Relaxed point defects in Zr3Sn7O20 (P2/c)

Each is one defect in a periodic cell, named by the atoms that it adds and removes. Nearby atoms may have rearranged, and its site needn't be the most stable one. Unless it was free, the lattice is the bulk crystal's, which may come from another functional.

O in place of one Zr atom (O161Sn56Zr23, charge -3, atomic moments summing to 0.9 μB), loosely relaxed in r2SCAN:
240
Lattice="0 11.4716 0 0.0404 5.7358 -10.4876 -24.0839 0 0.0497" pbc="T T T"
O -1.165 8.398 -10.447
O -5.903 10.899 -10.22
O -1.353 13.723 -10.16
O -5.893 16.626 -10.223
O -10.914 7.996 -10.058
O -6.129 7.985 -10.103
O -15.46 10.86 -10.071
O -10.732 10.858 -10.051
O -10.913 13.731 -10.057
O -6.12 13.727 -10.101
O -15.456 16.594 -10.071
O -1.237 16.574 -10.117
O -15.683 7.987 -10.01
O -1.128 10.989 -10.042
O -20.475 13.689 -9.97
O -15.689 13.722 -10.004
O -10.731 16.594 -10.049
O -20.51 7.977 -9.906
O -20.298 10.825 -9.902
O -20.248 16.545 -9.916
Sn -4.761 6.693 -9.302
Sn -2.376 9.56 -9.312
Sn -4.748 12.435 -9.306
Sn -2.419 15.28 -9.263
Sn -14.379 6.693 -9.17
Sn -12.008 9.557 -9.161
Zr -7.185 9.639 -9.228
Sn -14.381 12.429 -9.169
Sn -12.006 15.292 -9.161
Zr -7.19 15.374 -9.222
Sn -9.634 6.702 -9.148
Zr -16.822 9.62 -9.094
Sn -9.636 12.434 -9.148
Zr -24.043 12.57 -9.134
Sn -21.562 15.251 -9.07
Zr -16.829 15.369 -9.097
Sn -19.261 6.685 -9.015
Sn -21.63 9.538 -9.016
Sn -19.243 12.406 -9.02
O -3.749 5.092 -8.388
O -3.536 8.013 -8.404
O -3.708 10.848 -8.405
O -13.283 5.118 -8.267
O -13.104 7.994 -8.264
O -8.329 7.998 -8.308
O -13.285 10.854 -8.267
O -22.891 10.966 -8.279
O -13.105 13.73 -8.264
O -8.329 13.731 -8.313
O -3.517 13.718 -8.349
O -8.557 5.133 -8.246
O -17.886 7.972 -8.21
O -8.555 10.869 -8.244
O -17.888 13.712 -8.22
O -22.756 5.019 -8.149
O -18.115 5.148 -8.085
O -18.092 10.884 -8.092
O -22.638 13.703 -8.141
O -22.815 8.4 -7.849
O -5.908 6.341 -7.592
O -5.902 12.081 -7.601
O -1.25 14.873 -7.584
O -1.547 6.168 -7.514
O -15.465 6.34 -7.45
O -6.122 9.237 -7.48
O -1.448 9.27 -7.503
O -1.026 12.046 -7.473
O -6.139 14.965 -7.481
O -10.743 6.352 -7.432
O -15.698 9.208 -7.382
O -10.923 9.212 -7.435
O -15.463 12.08 -7.445
O -10.744 12.086 -7.432
O -10.924 14.948 -7.434
O -15.701 14.952 -7.385
O -20.319 6.366 -7.28
O -0.333 6.809 -7.29
O -20.421 9.199 -7.31
O -20.297 12.077 -7.289
O -20.428 14.885 -7.332
Zr -23.925 4.743 -6.654
Sn -4.789 4.78 -6.658
Sn -4.78 10.553 -6.672
Sn -2.335 13.344 -6.664
Zr -7.207 7.588 -6.596
Sn -2.543 7.783 -6.607
Zr -23.934 10.303 -6.638
Zr -7.208 13.315 -6.597
Sn -14.389 4.772 -6.55
Sn -9.648 4.778 -6.528
Zr -16.84 7.56 -6.469
Sn -12.019 7.649 -6.54
Sn -14.392 10.506 -6.548
Sn -9.647 10.512 -6.528
Zr -16.831 13.313 -6.475
Sn -12.02 13.383 -6.54
Sn -19.281 4.766 -6.393
Sn -21.631 7.669 -6.392
Sn -19.245 10.507 -6.383
Sn -21.614 13.367 -6.413
O -3.504 3.483 -5.796
O -3.756 6.388 -5.771
O -3.706 12.11 -5.782
O -8.343 3.481 -5.691
O -8.334 9.227 -5.686
O -3.596 9.263 -5.666
O -17.905 3.481 -5.583
O -13.114 3.473 -5.642
O -13.292 6.346 -5.646
O -8.569 6.347 -5.625
O -17.887 9.212 -5.579
O -13.114 9.208 -5.641
O -22.903 12.022 -5.639
O -13.293 12.082 -5.645
O -8.572 12.082 -5.623
O -22.709 3.456 -5.544
O -22.832 6.293 -5.49
O -18.139 6.311 -5.468
O -18.127 12.063 -5.475
O -22.706 9.201 -5.405
O -5.922 5.152 -4.965
O -5.918 10.914 -4.968
O -1.068 5.125 -4.921
O -6.143 7.995 -4.856
O -1.368 7.952 -4.929
O -1.049 10.799 -4.934
O -6.127 13.734 -4.87
O -1.331 13.68 -4.923
O -15.478 5.124 -4.831
O -10.751 5.122 -4.808
O -15.706 7.978 -4.761
O -10.934 7.996 -4.815
O -15.476 10.858 -4.826
O -10.751 10.856 -4.807
O -15.706 13.724 -4.762
O -10.936 13.73 -4.814
O -20.338 5.088 -4.655
O -20.486 8.013 -4.683
O -20.512 13.735 -4.699
O -20.318 10.837 -4.65
Sn -2.389 3.839 -4.104
Zr -7.219 3.897 -3.978
Sn -4.784 6.712 -4.03
Zr -7.204 9.647 -3.973
Sn -2.333 9.577 -3.984
Sn -4.761 12.446 -4.043
Sn -12.027 3.82 -3.919
Zr -16.844 3.897 -3.85
Sn -14.396 6.689 -3.926
Sn -9.655 6.701 -3.904
Zr -0.003 6.665 -3.898
Sn -12.028 9.555 -3.917
Zr -24.039 12.377 -3.922
Sn -14.4 12.428 -3.927
Sn -9.66 12.432 -3.904
Sn -21.694 3.816 -3.784
Sn -19.289 6.684 -3.77
Zr -16.83 9.618 -3.844
Sn -19.277 12.434 -3.781
Sn -21.651 9.557 -3.73
O -3.73 5.114 -3.186
O -3.702 10.859 -3.154
O -8.348 2.252 -3.071
O -3.542 2.286 -3.137
O -8.347 7.997 -3.067
O -3.54 8.013 -3.124
O -17.91 2.245 -2.969
O -13.125 2.259 -3.02
O -13.303 5.116 -3.022
O -8.58 5.132 -3.001
O -17.922 7.974 -2.957
O -13.123 7.992 -3.02
O -22.991 10.828 -2.975
O -13.303 10.853 -3.022
O -8.577 10.87 -2.997
O -22.722 2.22 -2.935
O -23.024 5.055 -2.914
O -18.15 5.138 -2.852
O -22.7 7.92 -2.913
O -18.126 10.873 -2.861
O -1.353 3.503 -2.421
O -5.914 12.062 -2.35
O -5.929 6.332 -2.346
O -1.304 9.206 -2.276
O -1.123 12.092 -2.269
O -10.944 3.476 -2.192
O -6.161 3.491 -2.245
O -15.491 6.334 -2.21
O -1.135 6.298 -2.206
O -10.765 6.35 -2.188
O -10.943 9.212 -2.191
O -6.145 9.232 -2.241
O -15.487 12.072 -2.207
O -10.766 12.086 -2.187
O -20.508 3.439 -2.101
O -15.721 3.479 -2.137
O -15.711 9.204 -2.135
O -20.311 12.097 -2.055
O -20.361 6.332 -2.046
O -20.533 9.19 -2.038
Zr -7.218 1.839 -1.358
Sn -2.387 1.944 -1.418
Sn -4.792 4.786 -1.442
Zr -7.227 7.587 -1.351
Sn -2.397 7.666 -1.418
Sn -4.767 10.517 -1.427
Sn -12.041 1.914 -1.295
Sn -14.411 4.772 -1.303
Sn -9.668 4.776 -1.283
Sn -12.039 7.648 -1.295
Sn -14.409 10.507 -1.303
Sn -9.67 10.514 -1.281
Zr -16.854 1.833 -1.23
Sn -21.665 1.904 -1.166
Zr -0.11 4.569 -1.182
Sn -19.304 4.754 -1.157
Sn -21.709 7.595 -1.165
Zr -16.856 7.561 -1.224
Sn -19.274 10.51 -1.172
Zr -24.07 10.647 -1.027
O -3.736 6.367 -0.55
O -3.732 0.652 -0.54
O -3.619 3.478 -0.512
O -3.608 9.17 -0.493
O -22.83 0.533 -0.434
O -13.314 0.612 -0.402
O -8.59 0.61 -0.381
O -13.133 3.474 -0.397
O -8.358 3.484 -0.447
O -23.017 6.302 -0.355
O -13.317 6.349 -0.402
O -8.593 6.349 -0.383
O -13.132 9.209 -0.397
O -8.358 9.222 -0.445
O -22.633 3.533 -0.317
O -17.937 3.472 -0.341
O -17.92 9.215 -0.35
O -18.143 0.589 -0.23
O -18.154 6.307 -0.243
O -22.771 9.122 -0.234

O in place of one Zr atom (O161Sn56Zr23, charge +1, atomic moments summing to 0.8 μB), loosely relaxed in r2SCAN:
240
Lattice="0 11.4716 0 0.0404 5.7358 -10.4876 -24.0839 0 0.0497" pbc="T T T"
O -1.3 8.011 -10.177
O -5.871 10.878 -10.184
O -1.3 13.745 -10.176
O -5.872 16.614 -10.185
O -6.101 7.993 -10.095
O -1.07 10.861 -10.094
O -6.101 13.729 -10.095
O -1.073 16.596 -10.096
O -15.493 16.681 -10.069
O -20.482 8.029 -9.999
O -10.904 7.999 -10.034
O -15.582 8.173 -10.045
O -15.481 10.519 -10.047
O -10.739 10.866 -10.031
O -15.715 13.638 -9.978
O -10.936 13.703 -10.031
O -20.5 13.75 -9.972
O -20.348 16.612 -9.967
O -10.733 16.597 -10.028
O -20.316 10.867 -9.919
O -16.014 9.4 -9.421
Sn -4.77 6.696 -9.274
Sn -2.405 9.566 -9.272
Sn -4.771 12.431 -9.274
Sn -2.407 15.301 -9.272
Zr 0.02 6.758 -9.195
Zr -7.201 9.633 -9.199
Zr 0.026 12.499 -9.192
Zr -7.2 15.369 -9.2
Sn -14.306 6.652 -9.089
Sn -9.633 6.699 -9.121
Sn -21.627 9.566 -9.062
Sn -11.992 9.558 -9.137
Sn -9.631 12.426 -9.121
Sn -19.248 12.453 -9.062
Sn -14.351 12.463 -9.085
Sn -21.618 15.308 -9.054
Sn -11.975 15.281 -9.13
Zr -16.801 15.358 -9.072
Sn -19.273 6.695 -9.042
O -3.678 5.127 -8.37
O -3.506 7.998 -8.371
O -3.677 10.864 -8.369
O -3.508 13.733 -8.371
O -8.315 7.996 -8.295
O -13.317 10.842 -8.274
O -8.318 13.728 -8.298
O -22.958 5.119 -8.238
O -18.18 5.068 -8.165
O -13.266 5.086 -8.23
O -8.543 5.141 -8.218
O -18.004 7.908 -8.158
O -22.702 7.992 -8.18
O -13.079 7.995 -8.238
O -22.953 10.856 -8.237
O -8.549 10.868 -8.215
O -22.708 13.736 -8.169
O -17.89 13.675 -8.188
O -13.084 13.743 -8.211
O -18.082 10.917 -8.082
O -5.88 6.336 -7.562
O -1.307 9.202 -7.555
O -5.882 12.072 -7.562
O -1.311 14.938 -7.556
O -15.502 6.278 -7.478
O -1.08 6.357 -7.472
O -6.111 9.221 -7.473
O -1.079 12.093 -7.473
O -6.113 14.958 -7.474
O -10.737 6.361 -7.401
O -10.922 9.223 -7.407
O -15.467 12.069 -7.425
O -10.743 12.081 -7.405
O -15.69 14.932 -7.366
O -10.894 14.948 -7.407
O -20.387 6.317 -7.337
O -20.529 9.206 -7.349
O -20.346 12.07 -7.34
O -20.511 14.938 -7.342
O -15.535 9.097 -7.192
Sn -4.781 4.781 -6.653
Sn -2.417 7.648 -6.65
Sn -4.781 10.517 -6.652
Sn -2.418 13.383 -6.651
Zr 0.01 4.715 -6.572
Zr -7.21 7.581 -6.576
Zr -16.862 7.661 -6.605
Zr 0.014 10.454 -6.571
Zr -7.211 13.319 -6.577
Sn -14.381 4.767 -6.512
Sn -9.633 4.793 -6.5
Sn -12.001 7.667 -6.491
Sn -14.355 10.529 -6.501
Sn -9.643 10.516 -6.496
Sn -11.982 13.398 -6.497
Sn -19.263 4.783 -6.425
Sn -21.641 7.636 -6.444
Sn -19.29 10.48 -6.407
Zr -16.803 13.303 -6.44
Sn -21.628 13.378 -6.446
O -8.324 3.486 -5.673
O -3.518 3.479 -5.75
O -3.69 6.35 -5.749
O -8.325 9.218 -5.672
O -3.517 9.216 -5.75
O -3.69 12.086 -5.748
O -22.727 3.47 -5.552
O -17.927 3.475 -5.593
O -13.101 3.476 -5.607
O -8.551 6.346 -5.586
O -22.968 6.352 -5.612
O -13.32 6.376 -5.641
O -17.947 9.23 -5.567
O -13.084 9.23 -5.583
O -22.959 12.089 -5.616
O -13.281 12.106 -5.619
O -8.554 12.077 -5.595
O -18.129 6.302 -5.506
O -22.731 9.203 -5.548
O -18.172 12.054 -5.534
O -5.889 5.139 -4.939
O -1.096 5.122 -4.852
O -1.325 8.009 -4.931
O -5.89 10.876 -4.938
O -1.092 10.858 -4.852
O -6.122 13.73 -4.851
O -1.322 13.746 -4.933
O -15.465 5.122 -4.796
O -10.743 5.133 -4.788
O -10.926 7.998 -4.765
O -6.12 7.993 -4.85
O -15.491 10.916 -4.805
O -10.738 10.859 -4.771
O -10.919 13.729 -4.772
O -20.365 5.13 -4.712
O -20.537 8.009 -4.731
O -15.756 7.989 -4.705
O -20.375 10.853 -4.704
O -20.534 13.732 -4.723
O -15.717 13.751 -4.721
Sn -2.428 3.828 -4.028
Zr -7.221 3.898 -3.953
Sn -4.79 6.694 -4.03
Zr -7.218 9.628 -3.954
Sn -2.428 9.565 -4.027
Sn -4.792 12.432 -4.03
Zr 0.003 12.496 -3.953
Sn -11.994 3.823 -3.898
Zr -16.868 3.948 -3.894
Sn -14.411 6.728 -3.919
Sn -9.655 6.698 -3.868
Zr -0.003 6.758 -3.95
Zr -16.815 9.62 -3.877
Sn -12.011 9.563 -3.864
Sn -9.641 12.424 -3.874
Sn -14.379 12.455 -3.903
Sn -21.654 3.834 -3.831
Sn -19.263 6.714 -3.838
Sn -21.662 9.558 -3.816
Sn -19.3 12.412 -3.819
O -8.334 2.257 -3.05
O -3.528 2.261 -3.127
O -3.698 5.127 -3.125
O -3.529 7.998 -3.126
O -3.699 10.863 -3.125
O -17.944 2.234 -3.015
O -13.148 2.303 -2.968
O -22.981 5.123 -2.996
O -13.286 5.14 -3.044
O -8.57 5.139 -2.967
O -17.957 8.002 -2.953
O -13.146 8.002 -2.97
O -8.338 7.995 -3.045
O -22.976 10.86 -2.992
O -13.305 10.872 -2.989
O -8.562 10.866 -2.963
O -22.743 2.268 -2.928
O -18.19 5.153 -2.886
O -22.75 8.01 -2.917
O -18.146 10.905 -2.87
O -1.333 3.471 -2.308
O -5.903 6.333 -2.32
O -1.334 9.208 -2.307
O -5.902 12.071 -2.318
O -10.931 3.476 -2.168
O -6.133 3.484 -2.227
O -15.503 6.295 -2.17
O -1.101 6.358 -2.225
O -6.133 9.218 -2.225
O -15.481 12.099 -2.185
O -10.762 12.077 -2.164
O -1.099 12.094 -2.229
O -20.566 3.497 -2.11
O -15.828 3.501 -2.092
O -10.778 6.346 -2.149
O -20.393 6.383 -2.116
O -20.548 9.224 -2.099
O -15.739 9.235 -2.106
O -10.959 9.205 -2.134
O -20.367 12.092 -2.087
Sn -2.437 1.912 -1.406
Sn -14.358 4.711 -1.386
Sn -4.801 4.78 -1.408
Sn -2.438 7.649 -1.404
Sn -4.801 10.516 -1.408
Zr -16.911 1.803 -1.346
Zr -7.232 1.841 -1.33
Sn -12.015 1.912 -1.27
Zr -0.009 4.719 -1.327
Sn -9.664 4.779 -1.254
Zr -16.857 7.592 -1.255
Sn -12.072 7.629 -1.255
Zr -7.231 7.576 -1.33
Sn -14.403 10.517 -1.278
Sn -9.665 10.506 -1.255
Zr -0.008 10.457 -1.327
Sn -21.66 1.917 -1.208
Sn -19.349 4.839 -1.205
Sn -21.667 7.667 -1.194
Sn -19.281 10.508 -1.182
O -3.71 0.614 -0.505
O -3.537 3.479 -0.503
O -3.71 6.35 -0.505
O -3.539 9.215 -0.503
O -22.981 0.626 -0.372
O -13.336 0.64 -0.371
O -8.582 0.602 -0.351
O -18.129 3.386 -0.428
O -13.115 3.475 -0.389
O -8.349 3.48 -0.428
O -13.419 6.307 -0.361
O -22.973 6.355 -0.367
O -8.353 9.21 -0.423
O -18.183 0.63 -0.272
O -22.742 3.482 -0.299
O -18.188 6.336 -0.294
O -8.578 6.337 -0.347
O -22.748 9.219 -0.289
O -17.931 9.234 -0.322
O -13.166 9.195 -0.34

O in place of one Sn atom (O161Sn55Zr24, charge +2, atomic moments summing to 1.6 μB), loosely relaxed in r2SCAN:
240
Lattice="0 11.4716 0 0.0404 5.7358 -10.4876 -24.0839 0 0.0497" pbc="T T T"
O -1.294 8.011 -10.164
O -5.864 10.874 -10.195
O -1.296 13.745 -10.164
O -5.875 16.62 -10.208
O -6.108 7.982 -10.114
O -15.449 10.838 -10.088
O -10.704 10.898 -10.12
O -1.064 10.862 -10.072
O -10.879 13.727 -10.089
O -6.095 13.737 -10.115
O -10.834 16.64 -10.138
O -1.066 16.6 -10.069
O -10.962 8.02 -10.036
O -15.714 13.684 -9.98
O -15.322 16.473 -9.986
O -20.481 8.007 -9.927
O -20.301 10.846 -9.893
O -20.51 13.752 -9.935
O -20.308 16.603 -9.908
O -15.284 8.042 -9.719
Sn -4.763 6.697 -9.285
Sn -2.401 9.563 -9.263
Sn -11.997 9.655 -9.257
Sn -4.763 12.435 -9.285
Sn -2.402 15.298 -9.263
Sn -9.662 6.707 -9.171
Zr 0.027 6.769 -9.165
Zr -7.192 9.623 -9.238
Sn -14.373 12.413 -9.177
Sn -9.605 12.438 -9.17
Zr 0.029 12.503 -9.167
Sn -11.997 15.246 -9.197
Zr -7.192 15.371 -9.227
Zr -16.778 15.382 -9.063
Sn -19.23 6.707 -9.011
O -14.431 7.307 -8.996
Sn -21.622 9.565 -9.022
Zr -16.844 9.795 -8.986
Sn -19.276 12.47 -9.006
Sn -21.624 15.313 -9.029
O -3.677 5.128 -8.376
O -3.506 7.996 -8.366
O -3.673 10.865 -8.375
O -3.505 13.733 -8.366
O -13.36 5.039 -8.345
O -8.618 5.115 -8.294
O -17.858 8.031 -8.251
O -8.342 7.984 -8.325
O -13.485 8.078 -8.332
O -13.3 10.834 -8.269
O -8.579 10.834 -8.273
O -13.097 13.69 -8.273
O -8.305 13.724 -8.325
O -22.942 5.134 -8.203
O -22.945 10.863 -8.205
O -17.919 13.731 -8.169
O -18.125 5.162 -8.072
O -22.705 8.002 -8.131
O -22.719 13.752 -8.131
O -18.164 10.934 -8.033
O -5.894 6.32 -7.591
O -5.881 12.062 -7.585
O -10.839 6.317 -7.494
O -1.074 6.351 -7.45
O -11.036 9.168 -7.502
O -6.114 9.221 -7.501
O -1.305 9.203 -7.542
O -15.53 12 -7.487
O -10.754 12.051 -7.473
O -1.073 12.088 -7.452
O -10.928 14.932 -7.465
O -1.307 14.941 -7.541
O -6.114 14.964 -7.495
O -15.655 6.206 -7.352
O -20.322 6.369 -7.288
O -20.512 9.209 -7.304
O -15.731 9.212 -7.328
O -20.372 12.096 -7.294
O -15.71 14.895 -7.337
O -20.521 14.952 -7.307
Sn -4.772 4.776 -6.662
Sn -4.771 10.51 -6.666
Sn -14.375 4.733 -6.581
Sn -9.649 4.753 -6.551
Zr -7.202 7.585 -6.618
Sn -2.41 7.649 -6.642
Sn -9.665 10.485 -6.563
Zr -7.197 13.312 -6.605
Sn -12.009 13.358 -6.552
Sn -2.41 13.385 -6.642
Zr 0.019 4.71 -6.547
Sn -11.998 7.624 -6.505
Sn -14.391 10.516 -6.516
Zr 0.017 10.45 -6.545
Zr -16.839 13.282 -6.452
Sn -19.269 4.771 -6.385
Sn -21.636 7.643 -6.4
Zr -16.907 7.616 -6.444
Sn -19.324 10.532 -6.358
Sn -21.651 13.396 -6.4
O -3.69 6.349 -5.758
O -3.683 12.08 -5.757
O -13.105 3.463 -5.663
O -8.322 3.481 -5.709
O -3.513 3.478 -5.745
O -8.588 6.347 -5.692
O -13.345 6.358 -5.724
O -13.127 9.174 -5.661
O -8.346 9.211 -5.718
O -3.513 9.213 -5.746
O -8.562 12.062 -5.67
O -22.958 6.346 -5.584
O -17.973 9.241 -5.551
O -22.962 12.089 -5.582
O -13.321 12.088 -5.646
O -22.727 3.476 -5.494
O -17.922 3.479 -5.547
O -18.164 6.328 -5.451
O -22.725 9.208 -5.509
O -18.191 12.076 -5.458
O -5.887 5.142 -4.958
O -5.884 10.874 -4.961
O -10.762 5.144 -4.851
O -6.124 7.982 -4.883
O -1.316 8.004 -4.919
O -10.762 10.849 -4.852
O -6.106 13.717 -4.88
O -1.317 13.741 -4.918
O -15.473 5.116 -4.848
O -1.087 5.122 -4.83
O -15.745 7.989 -4.755
O -10.912 8.006 -4.833
O -15.511 10.88 -4.8
O -1.083 10.861 -4.826
O -10.917 13.731 -4.844
O -20.358 5.12 -4.665
O -20.538 7.992 -4.673
O -20.531 13.738 -4.677
O -15.74 13.698 -4.702
O -20.387 10.861 -4.641
Sn -12.011 3.827 -3.954
Sn -2.421 3.823 -4.019
Zr -7.194 3.874 -3.989
Sn -4.783 6.697 -4.041
Zr -7.214 9.625 -3.998
Sn -2.418 9.56 -4.021
Sn -9.626 12.425 -3.954
Sn -4.775 12.427 -4.041
Zr -16.814 3.916 -3.864
Sn -14.406 6.698 -3.949
Sn -9.624 6.699 -3.945
Zr 0.002 6.753 -3.925
Sn -12.021 9.558 -3.923
Sn -14.384 12.419 -3.886
Zr 0.008 12.501 -3.919
Sn -21.639 3.826 -3.765
Sn -21.665 9.548 -3.769
Zr -16.853 9.613 -3.83
Sn -19.308 12.42 -3.759
Sn -19.293 6.687 -3.746
O -8.321 2.246 -3.094
O -3.522 2.259 -3.122
O -13.311 5.117 -3.064
O -8.541 5.14 -3.05
O -3.695 5.126 -3.132
O -13.111 7.971 -3.051
O -8.323 7.989 -3.092
O -3.523 7.994 -3.124
O -3.689 10.862 -3.131
O -13.103 2.269 -3.031
O -22.964 5.122 -2.955
O -13.337 10.812 -3.034
O -22.971 10.861 -2.957
O -8.555 10.866 -3.029
O -17.934 2.223 -2.917
O -22.721 2.262 -2.874
O -22.741 7.993 -2.878
O -17.949 7.983 -2.933
O -18.158 5.11 -2.841
O -18.136 10.906 -2.829
O -1.323 3.466 -2.298
O -5.89 6.339 -2.329
O -6.126 9.233 -2.262
O -1.327 9.203 -2.296
O -5.89 12.073 -2.334
O -10.907 3.512 -2.228
O -6.13 3.484 -2.242
O -15.504 6.331 -2.228
O -10.729 6.346 -2.231
O -1.094 6.347 -2.203
O -10.938 9.208 -2.212
O -10.731 12.095 -2.246
O -1.093 12.088 -2.202
O -15.734 3.456 -2.094
O -20.536 9.21 -2.058
O -15.742 9.215 -2.115
O -15.381 12.124 -2.059
O -20.51 3.464 -2.046
O -20.349 6.339 -2.017
O -20.341 12.088 -2.015
Zr -7.226 1.835 -1.364
Sn -2.432 1.914 -1.397
Sn -11.95 1.956 -1.352
Sn -4.792 4.778 -1.417
Zr -7.21 7.601 -1.367
Sn -2.431 7.648 -1.398
Sn -4.79 10.515 -1.419
Zr -16.889 1.84 -1.289
Zr -0.002 4.708 -1.296
Sn -14.4 4.781 -1.335
Sn -9.606 4.801 -1.33
Sn -12.009 7.616 -1.327
Zr -0.007 10.447 -1.297
Sn -14.385 10.458 -1.26
Sn -9.661 10.514 -1.322
Sn -21.656 7.642 -1.159
Zr -16.842 7.569 -1.208
Sn -21.649 1.907 -1.144
Sn -19.251 4.755 -1.12
Sn -19.269 10.494 -1.135
O -13.064 0.479 -0.452
O -3.704 0.611 -0.508
O -8.35 3.476 -0.469
O -3.533 3.478 -0.5
O -3.704 6.347 -0.508
O -8.35 9.233 -0.46
O -3.534 9.215 -0.501
O -8.614 0.613 -0.393
O -13.137 3.45 -0.441
O -13.294 6.313 -0.409
O -8.542 6.345 -0.393
O -13.125 9.131 -0.414
O -22.971 0.61 -0.331
O -22.735 3.471 -0.259
O -17.827 3.46 -0.265
O -22.971 6.345 -0.333
O -22.742 9.21 -0.264
O -17.925 9.216 -0.301
O -18.094 0.581 -0.199
O -18.143 6.291 -0.184
